Relaxed structures from a DFT study of an O vacancy near the interface of amorphous HfO2 on amorphous In3GaZn2O8

They can include metastable forms and reference structures, such as a clean host or a free molecule. Learned potentials proposed many of the starting structures, and made any amorphous part.

A reaction's end (Ga10H2Hf40In30O159Zn20), relaxed in r2SCAN:
261
Lattice="11 0 0 0 11 0 0 0 26.6804" pbc="T T T"
In 1.684 9.297 0.252
O 4.202 5.694 0.394
O 5.094 10.918 0.505
Ga 0.661 4.146 0.585
O 10.191 5.314 0.651
O 3.385 8.225 0.754
In 9.568 1.802 0.949
Zn 5.082 1.796 1.084
H 1.551 5.55 1.123
O 0.248 7.856 1.078
O 6.941 5.256 1.453
Zn 6.886 7.376 1.453
O 7.442 9.617 1.474
O 8.811 7.314 1.649
In 9.628 9.356 1.777
O 0.666 2.832 1.93
In 4.807 9.407 1.949
O 0.74 10.218 1.947
In 1.844 1.004 2.101
Ga 0.757 6.496 2.203
Zn 7.235 0.313 2.345
In 8.859 5.218 2.296
In 3.746 6.253 2.307
O 9.27 0.366 2.479
O 3.629 2.063 2.478
O 6.444 2.136 2.542
Zn 6.032 3.984 2.527
H 2.601 4.744 2.63
O 9.133 3.149 2.74
O 5.364 7.524 2.807
O 3.147 10.348 2.972
O 2.106 7.232 3.217
O 10.663 5.739 3.469
Zn 3.26 3.596 3.622
O 5.823 10.556 3.559
O 4.872 4.867 3.729
In 1.601 9.161 3.724
Zn 4.329 0.732 3.823
In 0.058 3.496 3.936
O 10.333 9.04 3.882
Zn 7.812 2.357 3.978
O 0.756 1.307 4.156
O 8.063 5.623 4.27
In 10.046 0.114 4.5
In 9.318 7.343 4.646
In 5.872 6.538 4.728
O 7.349 8.055 4.9
O 8.084 0.623 4.951
O 1.925 3.684 5.064
O 3.614 1.387 5.434
In 6.694 9.894 5.362
O 9.907 3.681 5.643
O 7.158 3.057 5.68
O 3.918 6.86 5.738
O 1.913 9.083 5.78
Ga 8.188 4.614 5.869
In 1.631 1.501 6.144
In 2.696 5.224 6.308
O 6.422 5.447 6.396
O 4.78 9.705 6.362
O 10.829 0.134 6.477
O 9.966 7.964 6.519
Ga 3.444 8.416 6.603
Ga 4.294 0.432 6.874
Zn 5.587 3.569 6.886
Zn 0.379 9.234 6.945
In 7.7 1.393 6.974
O 7.533 10.326 7.222
O 5.633 1.552 7.41
O 8.891 5.351 7.445
O 1.065 5.595 7.471
O 3.904 4.174 7.557
In 10.625 4.037 7.696
O 2.743 0.397 7.819
O 0.916 2.356 7.944
Ga 9.189 7.113 7.915
O 9.144 2.327 8.077
Zn 6.525 6.017 8.195
O 3.021 8.101 8.413
In 10.441 0.62 8.547
O 7.594 7.589 8.739
O 6.419 4.035 8.818
O 0.579 9.763 8.847
Zn 1.452 6.736 9.004
In 7.094 9.701 9.127
O 10.431 7.048 9.277
Zn 5.479 1.322 9.428
Zn 2.17 2.057 9.387
In 2.7 9.961 9.443
In 4.416 4.445 9.61
O 4.981 10.401 9.587
O 7.347 1.149 9.709
O 9.141 10.044 9.728
In 8.094 3.326 9.769
O 10.085 4.264 9.81
O 5.389 6.396 9.776
O 4.051 2.44 9.915
O 2.725 5.66 10.197
Ga 10.563 8.808 10.265
O 10.503 1.248 10.507
O 2.334 0.528 10.729
In 3.802 7.369 10.691
O 1.331 7.937 10.736
Ga 9.82 5.934 10.785
In 7.033 7.077 11.078
O 1.697 3.027 11.185
O 8.031 5.273 11.172
O 6.634 9.101 11.151
In 8.632 0.565 11.264
O 9.185 7.684 11.336
In 10.659 3.07 11.641
O 3.527 9.182 11.561
Ga 5.148 10.151 11.575
O 8.54 2.696 11.779
Zn 0.81 0.396 11.868
In 3.586 1.958 11.962
O 4.086 4.104 12.078
In 2.075 4.866 12.086
O 10.852 9.703 12.065
O 5.452 0.913 12.227
O 10.901 5.275 12.171
O 5.269 6.836 12.465
In 1.378 8.344 12.796
Zn 8.103 4.237 12.91
O 8.091 10.693 13.035
In 9.149 8.804 13.117
O 10.812 1.501 13.153
Ga 5.003 5.173 13.225
O 2.297 6.5 13.428
O 2.599 0.994 13.559
O 5.199 9.873 13.657
O 6.423 4.171 13.761
O 1.22 3.902 13.929
O 10.696 7.566 13.922
O 7.681 7.651 13.978
Zn 5.825 8.048 13.96
Hf 6.361 0.438 14.212
O 9.273 4.628 14.393
Hf 0.071 5.645 14.384
Zn 3.383 10.381 14.359
Zn 9.772 0.723 14.692
Hf 1.176 2.041 14.696
O 2.257 8.785 14.699
O 4.33 5.328 14.97
O 5.201 1.96 15.054
O 8.065 0.442 15.395
Hf 3.112 6.975 15.384
O 0.466 10.943 15.376
Zn 8.292 6.736 15.522
O 10.425 2.428 15.679
Hf 5.828 3.925 15.731
O 4.878 7.995 15.66
O 1.51 5.851 15.946
O 2.455 2.424 16.225
O 5.825 10.792 16.165
O 7.494 2.827 16.339
O 10.011 5.994 16.253
O 3.092 10.771 16.299
Hf 9.262 3.905 16.405
O 6.956 5.476 16.353
Hf 1.353 9.756 16.669
Hf 4.331 1.259 16.831
O 7.627 7.969 17.014
Hf 5.789 8.956 17.188
Hf 7.772 0.948 17.317
O 4.688 3.426 17.316
O 2.492 7.858 17.316
O 10.783 8.322 17.375
O 0.088 4.121 17.615
Hf 0.606 6.449 17.695
O 9.46 10.709 17.653
Hf 1.969 3.341 17.916
O 8.593 4.664 18.201
O 5.926 1.3 18.311
O 9.2 2.089 18.274
Hf 7.056 6.042 18.326
Hf 9.014 8.835 18.32
O 5.28 7.41 18.413
O 4.468 9.915 18.524
O 7.2 10.046 18.507
O 1.269 10.69 18.472
O 3.342 1.922 18.67
O 2.15 5.186 18.752
O 0.867 2.145 19.129
Hf 10.454 0.578 19.238
O 5.944 4.856 19.333
Hf 3.557 8.162 19.341
Hf 5.217 3.033 19.43
Hf 9.996 3.692 19.442
O 10.628 5.884 19.517
O 8.309 7.216 19.486
O 1.427 7.728 19.73
O 9.982 9.507 19.988
Hf 5.874 10.716 20.026
Hf 2.478 0.683 20.072
O 6.793 2.485 20.509
O 4.49 1.046 20.725
O 9.797 1.951 20.719
O 8.666 4.53 20.734
Hf 1.469 5.793 20.651
O 3.569 6.616 20.663
O 2.693 9.708 20.716
O 5.075 9.062 20.922
O 0.616 0.191 21.008
O 0.441 4.003 21.048
O 4.237 3.701 21.123
Hf 9.23 6.376 21.157
Hf 0.667 9.089 21.185
O 7.319 10.697 21.365
O 2.269 1.929 21.712
O 0.043 6.998 21.887
Hf 7.441 3.522 22.011
Hf 0.291 2.156 22.085
O 7.963 7.638 22.108
Hf 4.321 5.492 22.202
O 6.326 5.215 22.381
O 2.201 5.648 22.541
Hf 4.115 2.152 22.64
Hf 3.892 9.118 22.584
Hf 8.146 9.561 22.668
O 1.939 8.564 22.806
O 10.168 9.41 22.793
O 4.142 0.021 23.119
O 8.737 5.364 23.102
O 6.147 2.378 23.255
O 8.853 2.625 23.275
O 4.812 7.351 23.268
O 3.975 4.048 23.615
O 0.564 0.674 23.742
O 0.4 3.253 23.821
Hf 7.084 6.647 23.782
Hf 1.297 6.893 23.825
O 7.137 8.72 24.246
O 8.569 10.953 24.239
Hf 9.675 4.193 24.506
O 3.187 1.843 24.564
Hf 7.481 1.722 24.682
Hf 10.449 10.245 24.689
O 10.818 5.946 24.837
O 6.081 0.231 24.922
O 3.708 9.183 24.877
O 2.736 6.304 25.05
O 5.631 5.764 25.058
O 0.548 8.525 25.223
Hf 4.091 0.111 25.258
Hf 1.162 1.854 25.287
O 8.008 3.531 25.499
O 8.22 6.396 25.47
Hf 3.838 4.279 25.596
Hf 4.372 7.366 25.695
Hf 7.194 9.902 26.093
O 10.849 0.499 26.244
O 10.543 3.014 26.164
O 9.202 9.154 26.178
O 2.096 3.549 26.265
Zn 6.72 4.698 26.309
Hf 9.884 7.117 26.281
O 5.253 3.103 26.375
O 2.391 0.355 26.542
O 7.89 0.956 26.634
O 5.98 8.264 26.611

A reaction's end (Ga10H2Hf40In30O159Zn20), relaxed in r2SCAN:
261
Lattice="11 0 0 0 11 0 0 0 26.6804" pbc="T T T"
In 1.68 9.299 0.253
O 4.199 5.696 0.394
O 5.09 10.921 0.506
Ga 0.657 4.148 0.586
O 10.188 5.317 0.652
O 3.381 8.227 0.754
In 9.565 1.804 0.95
Zn 5.076 1.798 1.085
H 1.547 5.552 1.124
O 0.244 7.859 1.078
O 6.937 5.257 1.453
Zn 6.881 7.376 1.452
O 7.439 9.62 1.474
O 8.807 7.317 1.649
In 9.623 9.359 1.777
O 0.66 2.833 1.929
In 4.803 9.408 1.948
O 0.736 10.22 1.947
In 1.839 1.006 2.1
Ga 0.753 6.498 2.203
Zn 7.231 0.317 2.343
In 8.855 5.22 2.296
In 3.742 6.254 2.307
O 9.266 0.369 2.479
O 3.624 2.064 2.478
O 6.438 2.138 2.543
Zn 6.028 3.987 2.529
H 2.599 4.746 2.633
O 9.128 3.152 2.74
O 5.36 7.524 2.807
O 3.143 10.35 2.972
O 2.102 7.234 3.217
O 10.659 5.741 3.469
Zn 3.256 3.595 3.626
O 5.819 10.557 3.559
O 4.868 4.868 3.732
In 1.597 9.163 3.724
Zn 4.324 0.733 3.823
In 0.053 3.498 3.936
O 10.328 9.043 3.882
Zn 7.807 2.358 3.978
O 0.752 1.31 4.157
O 8.059 5.626 4.27
In 10.042 0.117 4.5
In 9.314 7.345 4.646
In 5.868 6.541 4.728
O 7.344 8.057 4.902
O 8.08 0.625 4.952
O 1.92 3.687 5.066
O 3.611 1.392 5.433
In 6.69 9.897 5.362
O 9.903 3.684 5.643
O 7.154 3.06 5.68
O 3.914 6.863 5.739
O 1.909 9.086 5.78
Ga 8.184 4.616 5.869
In 1.628 1.505 6.144
In 2.692 5.228 6.309
O 6.418 5.45 6.397
O 4.776 9.709 6.361
O 10.825 0.137 6.477
O 9.962 7.967 6.519
Ga 3.44 8.419 6.603
Ga 4.291 0.436 6.873
Zn 5.583 3.573 6.887
Zn 0.375 9.237 6.945
In 7.697 1.396 6.974
O 7.528 10.329 7.222
O 5.63 1.556 7.41
O 8.887 5.354 7.446
O 1.061 5.598 7.473
O 3.9 4.177 7.559
In 10.621 4.039 7.697
O 2.74 0.401 7.819
O 0.912 2.359 7.944
Ga 9.186 7.115 7.916
O 9.14 2.33 8.078
Zn 6.522 6.02 8.196
O 3.017 8.104 8.413
In 10.438 0.623 8.547
O 7.591 7.592 8.74
O 6.415 4.039 8.819
O 0.576 9.766 8.847
Zn 1.449 6.739 9.005
In 7.091 9.704 9.127
O 10.428 7.051 9.278
Zn 5.475 1.325 9.428
Zn 2.167 2.06 9.387
In 2.696 9.963 9.443
In 4.412 4.448 9.611
O 4.977 10.404 9.588
O 7.343 1.152 9.71
O 9.137 10.047 9.728
In 8.09 3.329 9.77
O 10.081 4.267 9.811
O 5.386 6.4 9.777
O 4.047 2.443 9.915
O 2.721 5.663 10.198
Ga 10.559 8.812 10.266
O 10.499 1.251 10.507
O 2.33 0.531 10.729
In 3.798 7.372 10.693
O 1.328 7.941 10.736
Ga 9.817 5.937 10.785
In 7.029 7.08 11.078
O 1.694 3.03 11.185
O 8.028 5.276 11.173
O 6.63 9.104 11.152
In 8.628 0.568 11.264
O 9.181 7.688 11.336
In 10.655 3.073 11.641
O 3.524 9.185 11.562
Ga 5.144 10.154 11.576
O 8.537 2.7 11.78
Zn 0.806 0.399 11.868
In 3.583 1.961 11.962
O 4.082 4.107 12.078
In 2.071 4.869 12.087
O 10.848 9.706 12.066
O 5.448 0.916 12.228
O 10.898 5.279 12.172
O 5.266 6.839 12.466
In 1.374 8.347 12.796
Zn 8.1 4.24 12.911
O 8.087 10.696 13.035
In 9.145 8.807 13.118
O 10.808 1.504 13.154
Ga 4.999 5.176 13.226
O 2.294 6.504 13.428
O 2.596 0.997 13.559
O 5.196 9.877 13.658
O 6.42 4.175 13.762
O 1.217 3.905 13.93
O 10.692 7.569 13.923
O 7.678 7.654 13.978
Zn 5.821 8.051 13.96
Hf 6.358 0.441 14.212
O 9.27 4.631 14.393
Hf 0.067 5.648 14.384
Zn 3.38 10.384 14.359
Zn 9.768 0.726 14.693
Hf 1.173 2.044 14.696
O 2.253 8.788 14.699
O 4.327 5.331 14.97
O 5.198 1.963 15.055
O 8.062 0.444 15.395
Hf 3.108 6.978 15.384
O 0.463 10.946 15.376
Zn 8.289 6.739 15.523
O 10.422 2.431 15.679
Hf 5.825 3.928 15.732
O 4.875 7.998 15.66
O 1.507 5.854 15.946
O 2.451 2.427 16.225
O 5.822 10.795 16.165
O 7.49 2.83 16.339
O 10.007 5.997 16.253
O 3.089 10.774 16.299
Hf 9.258 3.907 16.405
O 6.952 5.479 16.353
Hf 1.349 9.759 16.669
Hf 4.327 1.262 16.831
O 7.623 7.972 17.014
Hf 5.785 8.959 17.189
Hf 7.769 0.95 17.317
O 4.685 3.429 17.317
O 2.488 7.861 17.316
O 10.78 8.325 17.375
O 0.085 4.123 17.616
Hf 0.603 6.452 17.696
O 9.456 10.712 17.654
Hf 1.966 3.344 17.916
O 8.589 4.667 18.201
O 5.922 1.303 18.312
O 9.197 2.092 18.274
Hf 7.052 6.045 18.326
Hf 9.01 8.837 18.32
O 5.276 7.412 18.413
O 4.464 9.918 18.524
O 7.197 10.049 18.508
O 1.265 10.693 18.473
O 3.339 1.925 18.67
O 2.146 5.189 18.752
O 0.863 2.148 19.129
Hf 10.45 0.581 19.238
O 5.941 4.858 19.333
Hf 3.553 8.165 19.342
Hf 5.213 3.036 19.43
Hf 9.992 3.695 19.443
O 10.625 5.887 19.517
O 8.305 7.219 19.486
O 1.424 7.731 19.73
O 9.979 9.51 19.988
Hf 5.87 10.718 20.026
Hf 2.474 0.686 20.073
O 6.789 2.488 20.509
O 4.486 1.049 20.726
O 9.794 1.953 20.719
O 8.662 4.533 20.734
Hf 1.465 5.796 20.651
O 3.566 6.619 20.663
O 2.69 9.711 20.716
O 5.071 9.064 20.922
O 0.613 0.194 21.008
O 0.438 4.005 21.048
O 4.233 3.704 21.123
Hf 9.227 6.378 21.157
Hf 0.664 9.091 21.186
O 7.316 10.699 21.365
O 2.265 1.932 21.712
O 0.039 7.001 21.888
Hf 7.438 3.525 22.012
Hf 0.287 2.159 22.085
O 7.959 7.641 22.108
Hf 4.318 5.495 22.202
O 6.323 5.217 22.382
O 2.197 5.651 22.541
Hf 4.111 2.155 22.64
Hf 3.889 9.121 22.585
Hf 8.142 9.563 22.669
O 1.935 8.567 22.806
O 10.164 9.412 22.793
O 4.139 0.024 23.12
O 8.734 5.366 23.102
O 6.144 2.381 23.255
O 8.85 2.627 23.275
O 4.808 7.353 23.269
O 3.971 4.05 23.615
O 0.559 0.677 23.741
O 0.396 3.256 23.821
Hf 7.081 6.649 23.782
Hf 1.293 6.896 23.825
O 7.133 8.722 24.247
O 8.565 10.955 24.239
Hf 9.671 4.196 24.507
O 3.183 1.846 24.564
Hf 7.477 1.724 24.682
Hf 10.445 10.248 24.69
O 10.815 5.948 24.838
O 6.077 0.234 24.922
O 3.704 9.186 24.878
O 2.732 6.306 25.05
O 5.628 5.767 25.059
O 0.544 8.527 25.224
Hf 4.088 0.114 25.258
Hf 1.158 1.857 25.287
O 8.004 3.534 25.498
O 8.217 6.398 25.469
Hf 3.832 4.282 25.596
Hf 4.368 7.368 25.695
Hf 7.19 9.905 26.093
O 10.845 0.501 26.244
O 10.538 3.017 26.164
O 9.198 9.156 26.178
O 2.091 3.551 26.265
Zn 6.713 4.697 26.309
Hf 9.88 7.119 26.282
O 5.248 3.106 26.375
O 2.387 0.358 26.542
O 7.886 0.959 26.634
O 5.976 8.266 26.612

A reaction's end (Ga10H2Hf40In30O159Zn20), relaxed in r2SCAN:
261
Lattice="11 0 0 0 11 0 0 0 26.6804" pbc="T T T"
In 1.737 9.331 0.283
O 4.163 5.63 0.393
O 5.114 10.921 0.464
Ga 0.703 3.936 0.6
O 3.432 8.202 0.745
In 9.585 1.756 0.939
O 10.879 5.482 0.978
Zn 5.087 1.779 1.108
O 0.263 7.985 1.1
O 6.958 5.226 1.42
Zn 6.95 7.319 1.361
O 7.5 9.574 1.443
O 8.896 7.181 1.48
H 2.643 4.402 1.754
In 9.65 9.364 1.784
O 0.631 2.678 1.937
In 4.904 9.421 1.913
O 0.796 10.251 1.993
In 3.793 6.439 2.217
Zn 7.276 0.32 2.316
In 1.873 0.992 2.28
Ga 0.486 6.646 2.348
H 2.268 4.505 2.396
In 8.831 5.21 2.369
O 9.283 0.363 2.481
O 3.675 2.039 2.542
O 6.502 2.187 2.469
Zn 5.942 4.015 2.499
O 9.172 3.176 2.716
O 5.478 7.54 2.764
O 3.212 10.248 3.012
O 2.06 7.086 3.15
O 5.893 10.56 3.519
O 4.647 4.901 3.587
O 10.49 5.87 3.663
In 1.62 9.096 3.762
Zn 4.353 0.614 3.88
O 10.318 8.983 3.858
Zn 7.809 2.378 3.955
In 0.026 3.46 4.001
Zn 3.556 3.271 4.109
O 7.886 5.601 4.245
O 0.756 1.331 4.265
In 10.04 0.058 4.529
In 5.822 6.546 4.718
O 1.923 4.01 4.781
In 9.26 7.347 4.765
O 8.088 0.654 4.948
O 7.305 8.041 4.995
O 3.597 1.56 5.384
In 6.725 9.919 5.375
O 7.075 3.076 5.638
O 9.826 3.688 5.668
O 3.896 6.961 5.691
O 1.89 9.104 5.82
Ga 8.106 4.631 5.867
In 1.551 1.335 6.256
In 2.618 5.348 6.253
O 4.748 9.819 6.27
O 6.338 5.455 6.404
O 10.754 0.093 6.543
O 9.905 8.036 6.601
Ga 3.461 8.492 6.628
Ga 4.311 0.533 6.84
In 7.678 1.452 6.944
Zn 5.526 3.616 6.899
Zn 0.369 9.215 7.017
O 7.497 10.392 7.255
O 5.611 1.629 7.443
O 8.828 5.392 7.434
O 3.814 4.234 7.498
O 0.998 5.625 7.465
In 10.566 4.052 7.71
O 2.755 0.374 7.758
O 0.874 2.364 7.963
Ga 9.133 7.137 7.965
O 9.091 2.356 8.111
Zn 6.473 6.056 8.193
O 3.028 8.137 8.435
In 10.334 0.602 8.594
O 6.367 4.068 8.822
O 7.537 7.619 8.78
O 0.573 9.785 8.906
Zn 1.401 6.731 9.013
In 7.061 9.749 9.153
O 10.391 7.06 9.308
Zn 2.079 2.134 9.445
Zn 5.44 1.361 9.455
In 2.691 10.009 9.451
In 4.35 4.476 9.558
O 4.933 10.44 9.608
O 7.303 1.162 9.754
In 8.037 3.353 9.792
O 10.041 4.286 9.83
O 5.335 6.416 9.777
O 9.114 10.056 9.763
O 3.993 2.477 9.909
O 2.678 5.664 10.194
Ga 10.547 8.815 10.3
O 10.462 1.269 10.536
O 2.304 0.571 10.732
In 3.742 7.403 10.659
Ga 9.784 5.952 10.812
O 1.302 7.906 10.767
In 6.986 7.099 11.065
O 1.647 3.049 11.22
O 7.99 5.296 11.188
O 6.59 9.125 11.165
In 8.591 0.592 11.299
O 9.151 7.702 11.36
O 3.477 9.203 11.585
Ga 5.104 10.166 11.591
In 10.61 3.092 11.664
O 8.498 2.72 11.807
Zn 0.781 0.41 11.872
In 3.565 1.982 11.972
O 4.039 4.113 12.107
In 2.044 4.894 12.092
O 10.843 9.71 12.091
O 5.422 0.927 12.248
O 10.867 5.291 12.199
O 5.237 6.848 12.473
In 1.37 8.358 12.816
Zn 8.078 4.274 12.924
In 9.132 8.81 13.139
O 8.063 10.692 13.054
O 10.787 1.51 13.168
Ga 4.977 5.184 13.227
O 2.267 6.507 13.458
O 2.578 1.001 13.564
O 5.174 9.877 13.666
O 6.397 4.181 13.767
O 1.2 3.917 13.948
O 10.684 7.583 13.953
O 7.664 7.668 14.007
Zn 5.806 8.052 13.955
Hf 6.349 0.431 14.213
O 9.249 4.654 14.411
Hf 0.062 5.662 14.401
Zn 3.363 10.389 14.358
Zn 9.762 0.724 14.702
Hf 1.161 2.057 14.691
O 2.244 8.789 14.729
O 4.321 5.328 14.985
O 5.198 1.959 15.063
O 8.059 0.436 15.405
Hf 3.11 6.968 15.395
O 0.458 10.947 15.385
Zn 8.29 6.723 15.52
O 10.411 2.429 15.684
Hf 5.819 3.923 15.73
O 4.874 7.991 15.667
O 1.511 5.847 15.963
O 2.454 2.414 16.219
O 5.818 10.778 16.163
O 7.486 2.824 16.347
O 10.01 5.994 16.276
O 3.091 10.762 16.307
Hf 9.252 3.903 16.406
O 6.958 5.465 16.362
Hf 1.347 9.748 16.652
Hf 4.327 1.249 16.822
O 7.628 7.958 17.021
Hf 5.795 8.947 17.185
Hf 7.774 0.942 17.318
O 4.676 3.431 17.323
O 2.507 7.841 17.336
O 10.794 8.313 17.377
O 0.097 4.109 17.615
O 9.468 10.692 17.649
Hf 0.611 6.439 17.704
Hf 1.978 3.328 17.909
O 8.597 4.647 18.21
O 5.92 1.288 18.294
O 9.209 2.071 18.269
Hf 7.059 6.03 18.329
Hf 9.021 8.82 18.313
O 5.287 7.391 18.411
O 4.478 9.896 18.536
O 7.21 10.041 18.508
O 1.281 10.668 18.474
O 3.345 1.907 18.665
O 2.165 5.167 18.758
O 0.872 2.128 19.121
Hf 10.466 0.554 19.226
Hf 3.557 8.141 19.313
Hf 5.22 3.015 19.405
Hf 10.01 3.665 19.43
O 5.963 4.839 19.359
O 10.642 5.854 19.522
O 8.326 7.196 19.477
O 1.427 7.696 19.728
O 9.992 9.479 19.99
Hf 5.896 10.704 20.029
Hf 2.491 0.653 20.057
O 6.804 2.432 20.472
Hf 1.488 5.761 20.648
O 4.501 1.03 20.712
O 9.806 1.919 20.705
O 8.681 4.499 20.73
O 3.586 6.616 20.662
O 2.711 9.675 20.709
O 5.114 9.054 20.936
O 0.632 0.165 20.999
O 4.256 3.68 21.105
O 0.449 3.974 21.053
Hf 9.256 6.345 21.135
Hf 0.688 9.058 21.176
O 7.346 10.677 21.369
O 2.283 1.911 21.692
O 0.068 6.953 21.895
Hf 7.451 3.465 21.968
Hf 0.303 2.122 22.064
O 7.974 7.592 22.092
Hf 4.367 5.477 22.17
O 6.37 5.171 22.397
O 2.24 5.602 22.53
Hf 4.129 2.133 22.607
Hf 3.913 9.085 22.569
Hf 8.178 9.512 22.641
O 1.96 8.521 22.802
O 10.201 9.363 22.776
O 4.134 0.001 23.094
O 8.801 5.36 23.077
O 6.168 2.323 23.22
O 8.888 2.584 23.22
O 4.833 7.308 23.277
O 4.027 4.036 23.587
O 0.622 0.623 23.714
O 0.424 3.196 23.823
Hf 7.164 6.584 23.797
Hf 1.323 6.838 23.81
O 7.209 8.652 24.243
O 8.62 10.906 24.202
O 3.222 1.852 24.545
Hf 9.69 4.164 24.452
Hf 7.517 1.662 24.629
Hf 10.498 10.2 24.659
O 3.771 9.15 24.847
O 6.128 0.162 24.863
O 10.892 5.858 24.886
O 2.776 6.261 25.029
O 5.691 5.738 25.082
Hf 4.127 0.09 25.214
O 0.577 8.46 25.223
Hf 1.199 1.801 25.254
O 8.011 3.491 25.417
O 8.356 6.298 25.471
Hf 3.867 4.233 25.558
Hf 4.41 7.333 25.636
O 9.246 9.105 26.118
Hf 7.243 9.863 26.051
O 10.848 0.503 26.197
O 10.495 3.071 26.176
O 2.147 3.489 26.293
Zn 6.733 4.588 26.311
Hf 9.993 7.137 26.261
O 2.404 0.29 26.419
O 5.266 3.061 26.353
O 7.921 0.91 26.584
O 6.007 8.241 26.577
